Relaxed structures from a DFT study of one Na atom on free-standing graphene with a four-atom hole (one C and its three neighbours)

They can include metastable forms and reference structures, such as a clean host or a free molecule. Learned potentials proposed many of the starting structures, and made any amorphous part.

A slab (C68Na), relaxed in r2SCAN+rVV10:
69
Lattice="14.7285 0 0 -7.3642 12.7552 0 0 0 14" pbc="T T F"
C 2.091 1.207 6.274
C 12.623 1.215 6.277
C 4.802 1.388 6.288
C 7.362 1.412 6.292
C 9.921 1.389 6.291
C 3.495 2.018 6.286
C 11.227 2.021 6.29
C -0.879 2.088 6.283
C 0.874 2.084 6.28
C 6.085 2.107 6.29
C 8.635 2.109 6.292
C -1.163 3.502 6.297
C 1.161 3.504 6.294
C 3.603 3.464 6.29
C 6.114 3.531 6.292
C 8.61 3.532 6.294
C 11.121 3.467 6.295
C -2.408 4.207 6.299
C 2.404 4.205 6.294
C 4.869 4.22 6.292
C 9.854 4.221 6.297
C 0.001 4.286 6.297
C 7.362 4.252 6.294
C -2.445 5.649 6.302
C 2.444 5.65 6.297
C 0 5.68 6.301
C 4.905 5.671 6.295
C 7.363 5.693 6.295
C 9.822 5.672 6.299
C -3.68 6.379 6.302
C -1.231 6.378 6.304
C 1.231 6.379 6.301
C 3.679 6.379 6.297
C 6.144 6.427 6.295
C 8.582 6.43 6.297
C -3.694 7.815 6.303
C -1.227 7.792 6.304
C 1.23 7.793 6.302
C 3.693 7.813 6.298
C 6.165 7.902 6.294
C 8.563 7.901 6.296
C -2.454 8.5 6.304
C 0.001 8.502 6.303
C 2.455 8.499 6.3
C -4.925 8.571 6.3
C 4.924 8.57 6.297
C 7.364 8.718 6.292
C -2.441 9.912 6.301
C 0.002 9.921 6.301
C 2.445 9.915 6.299
C -4.908 10 6.298
C 4.91 9.996 6.296
C 7.363 10.339 6.277
C -3.65 10.61 6.298
C -1.225 10.63 6.299
C 1.225 10.632 6.298
C 3.653 10.611 6.296
C -5.986 10.975 6.283
C 5.996 10.954 6.283
C -3.751 12.004 6.295
C -1.251 12.046 6.295
C 1.248 12.048 6.295
C 3.749 12.01 6.294
C -5.135 12.45 6.28
C 5.116 12.472 6.282
C -2.522 12.733 6.293
C 2.516 12.737 6.294
C -0.002 12.752 6.293
Na 0.002 0 7.727
